Relaxed structures from a DFT study of the etch step (*NH)(*O)SiF2 + H2O(g) → (*NH)SiF2(OH) + *OH (H2O breaking the Si-O back bond; once the site has reacted with 1 HF) on amorphous Si2N2O with 1.7 NH2, 3.4 OH and 3.4 NH per nm²

They can include metastable forms, forms that only their symmetry keeps from distorting, and reference structures, such as a clean host or a free molecule. Many lattices were held, and may come from another functional. Learned potentials proposed many of the starting structures, and made any amorphous part.

A slab (2 F, 26 H, 38 N, 18 O and 35 Si atoms), relaxed in r2SCAN+rVV10 with the first 43 atoms held:
119
Lattice="10.922 0 0 0.0679 10.7905 0 0 0 25" pbc="T T F"
H 0.708 9.594 6
H 10.115 7.177 6.79
N 0.896 10.101 6.853
H 7.609 5.787 6.981
H 4.85 7.588 7.139
H 3.106 3.447 7.18
H 0.412 4.178 7.151
H 6.426 8.573 7.28
H 3.903 5.499 7.486
H 7.761 3.693 7.649
O 9.733 1.228 7.785
H 4.053 0.94 7.923
N 7.094 8.241 7.956
Si 10.594 10.637 7.956
N 2.712 3.195 8.079
Si 4.576 6.609 8.206
Si 7.427 6.565 8.23
Si 10.137 7.73 8.165
N 9.49 9.339 8.226
N 7.232 0.273 8.261
Si 1.631 9.395 8.302
H 3.095 9.39 8.338
N 7.762 3.069 8.437
Si 1.142 3.917 8.402
H 6.286 0.528 8.525
Si 8.35 1.501 8.583
N 0.922 7.84 8.628
Si 3.59 1.934 8.909
Si 7.85 9.495 8.861
N 6.018 6.035 9.082
N 8.939 6.819 9.06
N 0.775 10.541 9.269
N 3.588 7.161 9.469
O 0.424 2.97 9.571
N 1.164 5.246 9.554
Si 1.85 6.815 9.665
O 4.874 2.335 9.835
O 2.588 1.441 10.069
Si 8.107 3.356 10.133
N 8.503 1.684 10.305
N 9.365 4.446 10.44
Si 9.002 6.091 10.548
Si 0.161 4.258 10.594
Si 1.467 0.426 10.614
N 7.662 9.667 10.609
Si 6.152 5.458 10.712
N 6.688 3.831 10.952
Si 3.831 7.163 11.186
Si 7.776 0.547 11.266
Si 5.555 2.581 11.298
N 7.498 6.335 11.343
O 10.324 6.617 11.302
N 2.099 7.234 11.349
O 2.44 9.999 11.269
O 4.791 5.877 11.491
N 0.472 1.022 11.92
N 6.277 1.125 11.975
O 4.411 8.35 12.137
Si 1.798 8.748 12.081
N 0.132 9.083 12.136
O 4.585 3.397 12.289
N 0.41 4.003 12.339
Si 7.975 9.212 12.301
N 8.816 10.724 12.537
Si 10.408 7.611 12.599
Si 10.483 10.608 12.72
Si 0.878 2.417 12.884
Si 7.943 6.42 12.976
N 8.796 7.903 12.985
Si 5.913 0.172 13.428
N 2.49 2.298 13.363
N 6.629 9.324 13.371
N 8.925 5.163 13.624
Si 3.99 8.977 13.637
Si 3.738 3.423 13.659
Si 10.678 5.027 13.712
N 0.342 6.678 13.728
N 2.338 8.598 13.718
N 4.298 10.682 13.69
O 0.037 2.146 14.28
O 3.394 4.878 14.261
N 6.807 6.42 14.259
Si 3.293 1.153 14.397
O 10.715 10.478 14.356
O 6.642 0.888 14.721
Si 6.475 8.127 14.662
N 4.494 2.374 14.81
O 6.954 3.603 14.757
Si 1.424 7.554 14.767
Si 7.767 5.003 14.906
H 5.509 5.743 15.038
N 4.818 8.276 14.954
Si 0.391 0.882 15.252
Si 6.118 2.313 15.337
N 0.051 4.537 15.312
N 2.072 0.625 15.476
H 10.906 9.073 15.455
H 0.368 3.627 15.58
H 4.264 7.694 15.571
H 0.494 5.244 15.881
O 5.039 5.391 15.873
N 2.356 6.623 15.861
O 0.565 8.415 15.868
O 7.455 8.413 15.943
Si 3.255 5.171 15.964
H 2.339 10.629 16.086
H 7.592 9.343 16.15
F 2.524 3.768 16.276
N 7.988 5.327 16.565
O 10.599 1.007 16.698
H 9.642 1.117 16.706
H 5.557 5.582 16.672
H 8.316 6.27 16.76
H 2.182 6.987 16.794
N 6.473 2.265 17.007
H 8.562 4.665 17.074
H 6.468 3.141 17.512
H 6.02 1.557 17.571
F 3.561 5.365 17.596

A slab (2 F, 26 H, 38 N, 18 O and 35 Si atoms), relaxed in r2SCAN+rVV10 with the first 43 atoms held:
119
Lattice="10.922 0 0 0.0679 10.7905 0 0 0 25" pbc="T T F"
H 0.708 9.594 6
H 10.115 7.177 6.79
N 0.896 10.101 6.853
H 7.609 5.787 6.981
H 4.85 7.588 7.139
H 3.106 3.447 7.18
H 0.412 4.178 7.151
H 6.426 8.573 7.28
H 3.903 5.499 7.486
H 7.761 3.693 7.649
O 9.733 1.228 7.785
H 4.053 0.94 7.923
N 7.094 8.241 7.956
Si 10.594 10.637 7.956
N 2.712 3.195 8.079
Si 4.576 6.609 8.206
Si 7.427 6.565 8.23
Si 10.137 7.73 8.165
N 9.49 9.339 8.226
N 7.232 0.273 8.261
Si 1.631 9.395 8.302
H 3.095 9.39 8.338
N 7.762 3.069 8.437
Si 1.142 3.917 8.402
H 6.286 0.528 8.525
Si 8.35 1.501 8.583
N 0.922 7.84 8.628
Si 3.59 1.934 8.909
Si 7.85 9.495 8.861
N 6.018 6.035 9.082
N 8.939 6.819 9.06
N 0.775 10.541 9.269
N 3.588 7.161 9.469
O 0.424 2.97 9.571
N 1.164 5.246 9.554
Si 1.85 6.815 9.665
O 4.874 2.335 9.835
O 2.588 1.441 10.069
Si 8.107 3.356 10.133
N 8.503 1.684 10.305
N 9.365 4.446 10.44
Si 9.002 6.091 10.548
Si 0.161 4.258 10.594
Si 1.466 0.427 10.617
N 7.663 9.663 10.609
Si 6.159 5.461 10.716
N 6.688 3.831 10.951
Si 3.831 7.178 11.183
Si 7.779 0.54 11.26
Si 5.575 2.561 11.283
N 7.505 6.335 11.345
O 10.323 6.611 11.314
N 2.101 7.235 11.349
O 2.436 10.001 11.283
O 4.794 5.888 11.503
N 0.467 1.022 11.92
N 6.279 1.112 11.963
Si 1.796 8.743 12.09
N 0.135 9.079 12.138
O 4.394 8.358 12.154
O 4.588 3.329 12.274
N 0.368 4.012 12.343
Si 7.964 9.219 12.312
N 8.813 10.728 12.536
Si 10.41 7.608 12.609
Si 10.477 10.603 12.713
Si 0.828 2.432 12.883
Si 7.946 6.436 12.985
N 8.801 7.916 12.983
Si 5.892 0.188 13.428
N 2.435 2.341 13.388
N 6.615 9.349 13.381
Si 3.722 3.42 13.62
Si 10.631 5.027 13.746
N 8.877 5.17 13.693
H 4.186 5.549 13.71
N 2.327 8.579 13.736
Si 3.97 9.002 13.656
N 4.265 10.715 13.697
N 0.338 6.671 13.751
O 3.437 4.988 13.97
N 6.76 6.469 14.196
O 10.894 2.137 14.267
Si 3.244 1.18 14.413
O 10.697 10.467 14.351
O 6.578 0.949 14.717
Si 6.437 8.119 14.656
N 4.403 2.424 14.85
O 6.808 3.667 14.753
Si 1.407 7.554 14.8
Si 7.592 5.078 14.913
N 4.788 8.315 14.976
Si 0.338 0.884 15.246
N 0.13 4.532 15.31
Si 6.035 2.36 15.351
H 10.858 9.08 15.416
N 2.021 0.649 15.486
H 4.293 7.621 15.52
H 0.26 3.589 15.614
H 0.692 5.178 15.841
O 0.518 8.44 15.859
O 7.426 8.402 15.936
N 2.307 6.723 16.04
H 2.292 10.652 16.095
H 7.545 9.33 16.161
O 4.834 5.49 16.278
F 2.66 4.053 16.583
N 7.829 5.367 16.582
O 10.537 1.019 16.688
H 9.581 1.139 16.687
Si 3.281 5.499 16.709
H 8.196 6.292 16.789
H 5.59 5.559 16.88
H 1.988 7.247 16.859
N 6.421 2.279 17.013
H 8.372 4.673 17.082
H 6.088 1.481 17.537
H 6.292 3.116 17.565
F 3.224 5.804 18.274

A slab (2 F, 26 H, 38 N, 18 O and 35 Si atoms), relaxed in r2SCAN+rVV10 with the first 43 atoms held:
119
Lattice="10.922 0 0 0.0679 10.7905 0 0 0 25" pbc="T T F"
H 0.708 9.594 6
H 10.115 7.177 6.79
N 0.896 10.101 6.853
H 7.609 5.787 6.981
H 4.85 7.588 7.139
H 3.106 3.447 7.18
H 0.412 4.178 7.151
H 6.426 8.573 7.28
H 3.903 5.499 7.486
H 7.761 3.693 7.649
O 9.733 1.228 7.785
H 4.053 0.94 7.923
N 7.094 8.241 7.956
Si 10.594 10.637 7.956
N 2.712 3.195 8.079
Si 4.576 6.609 8.206
Si 7.427 6.565 8.23
Si 10.137 7.73 8.165
N 9.49 9.339 8.226
N 7.232 0.273 8.261
Si 1.631 9.395 8.302
H 3.095 9.39 8.338
N 7.762 3.069 8.437
Si 1.142 3.917 8.402
H 6.286 0.528 8.525
Si 8.35 1.501 8.583
N 0.922 7.84 8.628
Si 3.59 1.934 8.909
Si 7.85 9.495 8.861
N 6.018 6.035 9.082
N 8.939 6.819 9.06
N 0.775 10.541 9.269
N 3.588 7.161 9.469
O 0.424 2.97 9.571
N 1.164 5.246 9.554
Si 1.85 6.815 9.665
O 4.874 2.335 9.835
O 2.588 1.441 10.069
Si 8.107 3.356 10.133
N 8.503 1.684 10.305
N 9.365 4.446 10.44
Si 9.002 6.091 10.548
Si 0.161 4.258 10.594
Si 1.465 0.43 10.611
N 7.657 9.663 10.609
Si 6.161 5.464 10.722
N 6.689 3.831 10.954
Si 3.837 7.165 11.187
Si 7.773 0.54 11.256
Si 5.574 2.564 11.282
O 10.337 6.597 11.3
O 2.452 10.015 11.269
N 7.507 6.334 11.364
N 2.105 7.235 11.351
O 4.791 5.874 11.494
N 0.451 1.022 11.902
N 6.273 1.112 11.961
O 4.403 8.354 12.145
Si 1.811 8.758 12.069
N 0.144 9.082 12.089
O 4.575 3.35 12.265
N 0.394 4.005 12.344
Si 7.964 9.219 12.314
N 8.813 10.73 12.53
Si 10.421 7.619 12.573
Si 10.476 10.593 12.688
Si 0.83 2.408 12.881
Si 7.959 6.45 13.008
N 8.821 7.923 12.965
Si 5.917 0.185 13.44
N 2.443 2.271 13.355
N 6.631 9.345 13.398
Si 3.716 3.358 13.603
Si 10.654 5.039 13.714
N 8.905 5.153 13.664
N 0.338 6.695 13.735
N 2.33 8.621 13.718
Si 3.999 8.98 13.654
N 4.293 10.696 13.712
O 3.393 4.863 14.137
O 10.915 2.118 14.282
N 6.858 6.496 14.299
O 10.728 10.426 14.315
Si 3.244 1.133 14.415
O 6.617 1.002 14.685
O 6.675 3.739 14.705
Si 6.484 8.165 14.734
Si 1.408 7.596 14.761
N 4.38 2.396 14.862
Si 7.646 5.032 14.895
N 4.808 8.288 14.971
Si 0.341 0.832 15.233
Si 6.022 2.375 15.326
N 0.187 4.543 15.277
N 2.024 0.634 15.504
H 0.267 3.597 15.595
H 4.298 7.686 15.598
H 10.801 8.974 15.574
Si 3.31 5.258 15.696
N 2.389 6.657 15.838
H 0.687 5.202 15.851
O 0.573 8.397 15.923
O 7.409 8.667 15.963
H 2.301 10.67 16.15
F 4.765 5.462 16.307
N 8.219 5.006 16.518
H 9.235 5.098 16.533
H 9.557 0.76 16.64
F 2.717 4.129 16.639
O 10.509 0.906 16.665
H 2.217 6.969 16.789
H 7.361 8.144 16.8
N 6.393 2.335 16.997
H 7.977 4.127 16.976
H 6.401 1.419 17.425
H 5.886 2.977 17.595
H 7.582 6.277 17.605
O 7.211 7.055 18.102
H 7.833 7.227 18.814

A slab (2 F, 26 H, 38 N, 18 O and 35 Si atoms), relaxed in r2SCAN+rVV10 with the first 43 atoms held:
119
Lattice="10.922 0 0 0.0679 10.7905 0 0 0 25" pbc="T T F"
H 0.708 9.594 6
H 10.115 7.177 6.79
N 0.896 10.101 6.853
H 7.609 5.787 6.981
H 4.85 7.588 7.139
H 3.106 3.447 7.18
H 0.412 4.178 7.151
H 6.426 8.573 7.28
H 3.903 5.499 7.486
H 7.761 3.693 7.649
O 9.733 1.228 7.785
H 4.053 0.94 7.923
N 7.094 8.241 7.956
Si 10.594 10.637 7.956
N 2.712 3.195 8.079
Si 4.576 6.609 8.206
Si 7.427 6.565 8.23
Si 10.137 7.73 8.165
N 9.49 9.339 8.226
N 7.232 0.273 8.261
Si 1.631 9.395 8.302
H 3.095 9.39 8.338
N 7.762 3.069 8.437
Si 1.142 3.917 8.402
H 6.286 0.528 8.525
Si 8.35 1.501 8.583
N 0.922 7.84 8.628
Si 3.59 1.934 8.909
Si 7.85 9.495 8.861
N 6.018 6.035 9.082
N 8.939 6.819 9.06
N 0.775 10.541 9.269
N 3.588 7.161 9.469
O 0.424 2.97 9.571
N 1.164 5.246 9.554
Si 1.85 6.815 9.665
O 4.874 2.335 9.835
O 2.588 1.441 10.069
Si 8.107 3.356 10.133
N 8.503 1.684 10.305
N 9.365 4.446 10.44
Si 9.002 6.091 10.548
Si 0.161 4.258 10.594
Si 1.466 0.429 10.612
N 7.658 9.664 10.608
Si 6.158 5.462 10.719
N 6.689 3.83 10.951
Si 3.833 7.164 11.189
Si 7.775 0.54 11.259
Si 5.572 2.567 11.285
O 10.332 6.607 11.299
O 2.447 10.007 11.267
N 7.507 6.328 11.359
N 2.1 7.236 11.351
O 4.789 5.874 11.491
N 0.463 1.024 11.912
N 6.273 1.113 11.961
Si 1.802 8.756 12.074
N 0.137 9.088 12.112
O 4.395 8.348 12.157
O 4.593 3.363 12.28
N 0.4 4.008 12.339
Si 7.962 9.213 12.309
N 8.811 10.725 12.534
Si 10.41 7.62 12.58
Si 10.477 10.604 12.706
Si 0.854 2.418 12.881
Si 7.956 6.426 13.001
N 8.807 7.912 12.97
Si 5.905 0.181 13.43
N 2.465 2.283 13.368
N 6.62 9.336 13.382
Si 3.744 3.365 13.629
Si 10.658 5.034 13.71
N 8.902 5.149 13.686
N 0.33 6.692 13.731
N 2.319 8.62 13.723
Si 3.981 8.986 13.658
N 4.284 10.696 13.706
O 3.399 4.863 14.163
O 10.923 2.138 14.268
N 6.82 6.472 14.261
O 10.713 10.462 14.342
Si 3.262 1.145 14.427
O 6.615 0.949 14.697
Si 6.455 8.124 14.683
Si 1.39 7.595 14.766
N 4.43 2.391 14.866
O 6.816 3.686 14.874
Si 7.651 5.077 14.951
N 4.802 8.31 14.984
Si 0.351 0.876 15.244
N 0.321 4.524 15.229
Si 6.067 2.326 15.404
N 2.032 0.644 15.506
H 10.827 9.044 15.508
H 0.137 3.618 15.617
H 4.293 7.684 15.592
Si 3.247 5.258 15.72
H 0.296 5.246 15.936
N 2.367 6.682 15.852
O 0.529 8.412 15.896
O 7.443 8.456 15.952
H 7.513 9.391 16.172
H 2.304 10.695 16.171
F 4.708 5.512 16.322
N 8.102 5.376 16.572
O 10.537 1.013 16.679
H 9.576 1.085 16.682
F 2.715 4.128 16.688
H 8.472 6.305 16.747
H 2.162 6.98 16.801
N 6.431 2.161 17.048
H 8.667 4.677 17.039
H 6.149 1.311 17.517
H 6.328 2.959 17.68
H 6.748 5.081 17.94
H 5.363 4.937 18.571
O 6.272 4.638 18.672

A slab (2 F, 26 H, 38 N, 18 O and 35 Si atoms), relaxed in r2SCAN+rVV10 with the first 43 atoms held:
119
Lattice="10.922 0 0 0.0679 10.7905 0 0 0 25" pbc="T T F"
H 0.708 9.594 6
H 10.115 7.177 6.79
N 0.896 10.101 6.853
H 7.609 5.787 6.981
H 4.85 7.588 7.139
H 3.106 3.447 7.18
H 0.412 4.178 7.151
H 6.426 8.573 7.28
H 3.903 5.499 7.486
H 7.761 3.693 7.649
O 9.733 1.228 7.785
H 4.053 0.94 7.923
N 7.094 8.241 7.956
Si 10.594 10.637 7.956
N 2.712 3.195 8.079
Si 4.576 6.609 8.206
Si 7.427 6.565 8.23
Si 10.137 7.73 8.165
N 9.49 9.339 8.226
N 7.232 0.273 8.261
Si 1.631 9.395 8.302
H 3.095 9.39 8.338
N 7.762 3.069 8.437
Si 1.142 3.917 8.402
H 6.286 0.528 8.525
Si 8.35 1.501 8.583
N 0.922 7.84 8.628
Si 3.59 1.934 8.909
Si 7.85 9.495 8.861
N 6.018 6.035 9.082
N 8.939 6.819 9.06
N 0.775 10.541 9.269
N 3.588 7.161 9.469
O 0.424 2.97 9.571
N 1.164 5.246 9.554
Si 1.85 6.815 9.665
O 4.874 2.335 9.835
O 2.588 1.441 10.069
Si 8.107 3.356 10.133
N 8.503 1.684 10.305
N 9.365 4.446 10.44
Si 9.002 6.091 10.548
Si 0.161 4.258 10.594
Si 1.466 0.428 10.613
N 7.659 9.666 10.609
Si 6.158 5.462 10.719
N 6.69 3.831 10.952
Si 3.833 7.164 11.19
Si 7.776 0.542 11.261
Si 5.572 2.568 11.284
O 10.331 6.606 11.302
O 2.446 10.007 11.269
N 7.507 6.329 11.357
N 2.101 7.235 11.351
O 4.79 5.875 11.491
N 0.459 1.022 11.909
N 6.275 1.117 11.967
Si 1.802 8.755 12.075
N 0.137 9.086 12.111
O 4.396 8.348 12.157
O 4.585 3.365 12.27
N 0.394 4.007 12.34
Si 7.962 9.215 12.31
N 8.811 10.727 12.537
Si 10.411 7.618 12.583
Si 10.476 10.601 12.705
Si 0.847 2.416 12.878
Si 7.956 6.429 13
N 8.807 7.914 12.97
Si 5.905 0.183 13.434
N 2.459 2.278 13.358
N 6.62 9.34 13.384
Si 3.732 3.368 13.616
Si 10.654 5.033 13.715
N 8.898 5.153 13.69
N 0.331 6.691 13.736
N 2.32 8.617 13.723
Si 3.981 8.986 13.658
N 4.284 10.697 13.703
O 3.382 4.863 14.146
O 10.918 2.133 14.267
N 6.816 6.477 14.255
O 10.716 10.455 14.341
Si 3.258 1.145 14.419
O 6.607 0.949 14.71
Si 6.454 8.126 14.682
Si 1.399 7.587 14.77
N 4.423 2.395 14.852
O 6.815 3.683 14.859
Si 7.639 5.079 14.945
N 4.802 8.315 14.986
Si 0.351 0.871 15.241
N 0.305 4.519 15.233
Si 6.053 2.335 15.397
N 2.031 0.644 15.503
H 10.837 9.034 15.516
H 0.142 3.609 15.621
H 4.295 7.685 15.593
Si 3.271 5.252 15.711
N 2.384 6.674 15.85
H 0.327 5.238 15.941
O 0.543 8.406 15.905
O 7.444 8.461 15.95
H 7.516 9.399 16.156
H 2.306 10.688 16.158
F 4.744 5.492 16.268
N 8.068 5.375 16.575
O 10.532 1.007 16.675
H 9.571 1.076 16.665
F 2.727 4.122 16.671
H 8.461 6.298 16.738
H 2.196 6.972 16.802
H 8.63 4.667 17.034
N 6.395 2.192 17.052
H 6.093 1.345 17.513
H 6.226 2.991 17.665
H 6.626 5.144 17.95
O 6.124 4.732 18.681
H 6.7 4.816 19.447

A slab (2 F, 26 H, 38 N, 18 O and 35 Si atoms), relaxed in r2SCAN+rVV10 with the first 43 atoms held:
119
Lattice="10.922 0 0 0.0679 10.7905 0 0 0 25" pbc="T T F"
H 0.708 9.594 6
H 10.115 7.177 6.79
N 0.896 10.101 6.853
H 7.609 5.787 6.981
H 4.85 7.588 7.139
H 3.106 3.447 7.18
H 0.412 4.178 7.151
H 6.426 8.573 7.28
H 3.903 5.499 7.486
H 7.761 3.693 7.649
O 9.733 1.228 7.785
H 4.053 0.94 7.923
N 7.094 8.241 7.956
Si 10.594 10.637 7.956
N 2.712 3.195 8.079
Si 4.576 6.609 8.206
Si 7.427 6.565 8.23
Si 10.137 7.73 8.165
N 9.49 9.339 8.226
N 7.232 0.273 8.261
Si 1.631 9.395 8.302
H 3.095 9.39 8.338
N 7.762 3.069 8.437
Si 1.142 3.917 8.402
H 6.286 0.528 8.525
Si 8.35 1.501 8.583
N 0.922 7.84 8.628
Si 3.59 1.934 8.909
Si 7.85 9.495 8.861
N 6.018 6.035 9.082
N 8.939 6.819 9.06
N 0.775 10.541 9.269
N 3.588 7.161 9.469
O 0.424 2.97 9.571
N 1.164 5.246 9.554
Si 1.85 6.815 9.665
O 4.874 2.335 9.835
O 2.588 1.441 10.069
Si 8.107 3.356 10.133
N 8.503 1.684 10.305
N 9.365 4.446 10.44
Si 9.002 6.091 10.548
Si 0.161 4.258 10.594
Si 1.465 0.43 10.611
N 7.657 9.663 10.61
Si 6.16 5.464 10.721
N 6.689 3.831 10.953
Si 3.836 7.167 11.188
Si 7.773 0.54 11.257
Si 5.572 2.565 11.284
O 10.336 6.599 11.3
O 2.452 10.014 11.27
N 7.508 6.332 11.363
N 2.104 7.236 11.351
O 4.791 5.876 11.493
N 0.454 1.024 11.902
N 6.272 1.112 11.962
O 4.399 8.356 12.149
Si 1.808 8.758 12.07
N 0.142 9.085 12.091
O 4.583 3.358 12.274
N 0.396 4.003 12.34
Si 7.965 9.22 12.315
N 8.813 10.731 12.531
Si 10.418 7.621 12.572
Si 10.477 10.597 12.692
Si 0.838 2.408 12.881
Si 7.958 6.447 13.006
N 8.819 7.922 12.967
Si 5.918 0.186 13.442
N 2.452 2.266 13.354
N 6.633 9.346 13.401
Si 3.72 3.358 13.611
Si 10.661 5.037 13.703
N 8.906 5.161 13.684
N 0.336 6.694 13.729
N 2.324 8.62 13.721
Si 3.991 8.982 13.657
N 4.296 10.693 13.72
O 3.376 4.854 14.152
O 10.915 2.119 14.274
N 6.841 6.496 14.281
O 10.729 10.432 14.319
Si 3.251 1.135 14.422
O 6.621 0.997 14.686
Si 6.471 8.161 14.724
O 6.725 3.728 14.77
Si 1.398 7.594 14.763
N 4.394 2.398 14.866
Si 7.64 5.06 14.915
N 4.796 8.284 14.976
Si 0.345 0.842 15.235
N 0.322 4.516 15.218
Si 6.035 2.364 15.35
N 2.027 0.638 15.507
H 4.282 7.614 15.529
H 0.102 3.62 15.613
H 10.792 8.987 15.555
Si 3.226 5.226 15.714
N 2.375 6.668 15.848
H 0.364 5.239 15.921
O 0.542 8.39 15.914
O 7.393 8.627 15.979
H 2.303 10.68 16.161
F 4.69 5.443 16.335
N 8.114 5.157 16.562
H 9.564 0.757 16.651
O 10.512 0.93 16.665
F 2.675 4.102 16.679
H 8.949 5.699 16.751
H 2.184 6.975 16.797
H 7.151 8.183 16.822
N 6.406 2.28 17.015
H 8.174 4.259 17.033
H 6.353 1.364 17.442
H 5.976 2.961 17.628
H 7.005 6.265 17.598
H 5.638 6.864 17.947
O 6.58 7.029 18.054

A slab (2 F, 26 H, 38 N, 18 O and 35 Si atoms), relaxed in r2SCAN+rVV10 with the first 43 atoms held:
119
Lattice="10.922 0 0 0.0679 10.7905 0 0 0 25" pbc="T T F"
H 0.708 9.594 6
H 10.115 7.177 6.79
N 0.896 10.101 6.853
H 7.609 5.787 6.981
H 4.85 7.588 7.139
H 3.106 3.447 7.18
H 0.412 4.178 7.151
H 6.426 8.573 7.28
H 3.903 5.499 7.486
H 7.761 3.693 7.649
O 9.733 1.228 7.785
H 4.053 0.94 7.923
N 7.094 8.241 7.956
Si 10.594 10.637 7.956
N 2.712 3.195 8.079
Si 4.576 6.609 8.206
Si 7.427 6.565 8.23
Si 10.137 7.73 8.165
N 9.49 9.339 8.226
N 7.232 0.273 8.261
Si 1.631 9.395 8.302
H 3.095 9.39 8.338
N 7.762 3.069 8.437
Si 1.142 3.917 8.402
H 6.286 0.528 8.525
Si 8.35 1.501 8.583
N 0.922 7.84 8.628
Si 3.59 1.934 8.909
Si 7.85 9.495 8.861
N 6.018 6.035 9.082
N 8.939 6.819 9.06
N 0.775 10.541 9.269
N 3.588 7.161 9.469
O 0.424 2.97 9.571
N 1.164 5.246 9.554
Si 1.85 6.815 9.665
O 4.874 2.335 9.835
O 2.588 1.441 10.069
Si 8.107 3.356 10.133
N 8.503 1.684 10.305
N 9.365 4.446 10.44
Si 9.002 6.091 10.548
Si 0.161 4.258 10.594
Si 1.465 0.431 10.614
N 7.667 9.662 10.612
Si 6.162 5.46 10.719
N 6.687 3.828 10.951
Si 3.832 7.194 11.18
Si 7.786 0.536 11.263
Si 5.584 2.544 11.278
O 10.327 6.615 11.301
N 2.103 7.242 11.349
O 2.443 10.005 11.263
N 7.507 6.327 11.359
O 4.793 5.894 11.508
N 0.47 1.025 11.918
N 6.285 1.101 11.963
Si 1.792 8.76 12.074
N 0.128 9.088 12.109
O 4.395 8.367 12.156
O 4.594 3.287 12.277
N 0.383 4.016 12.34
Si 7.96 9.22 12.322
N 8.815 10.729 12.544
Si 10.405 7.62 12.589
Si 10.481 10.604 12.713
Si 0.835 2.432 12.887
Si 7.953 6.431 13.005
N 8.8 7.916 12.979
Si 5.897 0.194 13.44
N 2.438 2.336 13.403
H 4.209 5.502 13.393
N 6.614 9.351 13.397
Si 3.739 3.403 13.626
Si 10.658 5.039 13.733
N 8.898 5.167 13.702
N 0.332 6.695 13.735
N 2.31 8.633 13.719
Si 3.967 9.014 13.661
N 4.27 10.727 13.717
O 3.567 4.991 13.915
N 6.793 6.473 14.244
O 10.88 2.124 14.254
O 10.721 10.448 14.349
Si 3.241 1.183 14.443
O 6.576 0.975 14.72
Si 6.433 8.123 14.684
O 6.79 3.696 14.787
Si 1.416 7.579 14.767
N 4.388 2.439 14.895
Si 7.632 5.08 14.951
N 4.777 8.297 14.971
Si 0.334 0.883 15.246
N 0.306 4.496 15.245
H 2.86 5.86 15.348
Si 6.033 2.376 15.379
N 2.014 0.664 15.516
H 4.24 7.649 15.541
H 10.885 9.078 15.484
H 10.934 3.613 15.621
N 2.405 6.653 15.805
O 0.542 8.412 15.894
H 0.286 5.206 15.966
O 7.415 8.435 15.962
H 7.429 9.355 16.244
H 2.293 10.717 16.182
N 7.98 5.323 16.583
O 10.509 1.009 16.676
H 9.549 1.085 16.668
H 8.277 6.24 16.885
N 6.424 2.298 17.037
H 8.362 4.588 17.159
Si 2.188 6.556 17.483
H 6.09 1.504 17.566
H 6.267 3.141 17.576
H 0.142 7.243 17.551
F 2.876 5.238 18.011
O 0.638 6.514 17.953
F 2.933 7.767 18.184

A slab (2 F, 26 H, 38 N, 18 O and 35 Si atoms), relaxed in r2SCAN+rVV10 with the first 43 atoms held:
119
Lattice="10.922 0 0 0.0679 10.7905 0 0 0 25" pbc="T T F"
H 0.708 9.594 6
H 10.115 7.177 6.79
N 0.896 10.101 6.853
H 7.609 5.787 6.981
H 4.85 7.588 7.139
H 3.106 3.447 7.18
H 0.412 4.178 7.151
H 6.426 8.573 7.28
H 3.903 5.499 7.486
H 7.761 3.693 7.649
O 9.733 1.228 7.785
H 4.053 0.94 7.923
N 7.094 8.241 7.956
Si 10.594 10.637 7.956
N 2.712 3.195 8.079
Si 4.576 6.609 8.206
Si 7.427 6.565 8.23
Si 10.137 7.73 8.165
N 9.49 9.339 8.226
N 7.232 0.273 8.261
Si 1.631 9.395 8.302
H 3.095 9.39 8.338
N 7.762 3.069 8.437
Si 1.142 3.917 8.402
H 6.286 0.528 8.525
Si 8.35 1.501 8.583
N 0.922 7.84 8.628
Si 3.59 1.934 8.909
Si 7.85 9.495 8.861
N 6.018 6.035 9.082
N 8.939 6.819 9.06
N 0.775 10.541 9.269
N 3.588 7.161 9.469
O 0.424 2.97 9.571
N 1.164 5.246 9.554
Si 1.85 6.815 9.665
O 4.874 2.335 9.835
O 2.588 1.441 10.069
Si 8.107 3.356 10.133
N 8.503 1.684 10.305
N 9.365 4.446 10.44
Si 9.002 6.091 10.548
Si 0.161 4.258 10.594
Si 1.464 0.432 10.614
N 7.664 9.661 10.611
Si 6.163 5.46 10.72
N 6.686 3.828 10.951
Si 3.831 7.195 11.18
Si 7.783 0.536 11.261
Si 5.582 2.546 11.279
O 10.327 6.615 11.301
N 2.103 7.245 11.349
O 2.443 10.008 11.267
N 7.508 6.325 11.362
O 4.794 5.896 11.508
N 0.468 1.029 11.916
N 6.282 1.101 11.963
Si 1.793 8.761 12.078
N 0.129 9.09 12.111
O 4.391 8.368 12.159
O 4.593 3.292 12.277
N 0.385 4.02 12.335
Si 7.96 9.219 12.321
N 8.813 10.729 12.541
Si 10.406 7.621 12.588
Si 10.479 10.608 12.709
Si 0.833 2.436 12.886
Si 7.96 6.426 13.008
N 8.802 7.915 12.979
Si 5.898 0.191 13.441
N 2.437 2.333 13.398
H 4.202 5.505 13.401
N 6.616 9.35 13.397
Si 3.735 3.403 13.624
Si 10.667 5.04 13.736
N 8.907 5.163 13.709
N 0.335 6.699 13.737
N 2.308 8.633 13.726
Si 3.966 9.009 13.667
N 4.272 10.722 13.725
O 3.559 4.992 13.92
O 10.871 2.128 14.249
N 6.8 6.471 14.247
O 10.716 10.456 14.345
Si 3.24 1.183 14.44
O 6.575 0.976 14.719
Si 6.44 8.121 14.685
O 6.79 3.697 14.784
Si 1.397 7.592 14.779
N 4.386 2.44 14.894
Si 7.638 5.076 14.956
N 4.781 8.286 14.971
Si 0.33 0.89 15.241
N 0.351 4.483 15.221
H 2.818 5.862 15.341
Si 6.032 2.377 15.376
N 2.011 0.673 15.515
H 4.267 7.601 15.515
H 10.849 9.092 15.456
H 0.046 3.632 15.654
N 2.369 6.65 15.819
H 0.576 5.189 15.906
O 0.513 8.442 15.882
O 7.418 8.438 15.962
H 2.295 10.745 16.199
H 7.427 9.355 16.252
N 7.987 5.306 16.588
O 10.511 1.008 16.676
H 9.551 1.075 16.675
H 8.312 6.212 16.895
N 6.423 2.301 17.035
H 8.347 4.555 17.157
Si 2.466 6.678 17.511
H 6.094 1.506 17.567
H 6.271 3.145 17.574
H 1.282 8.488 17.614
F 3.959 6.401 17.955
F 1.637 5.466 18.119
O 1.99 8.079 18.142
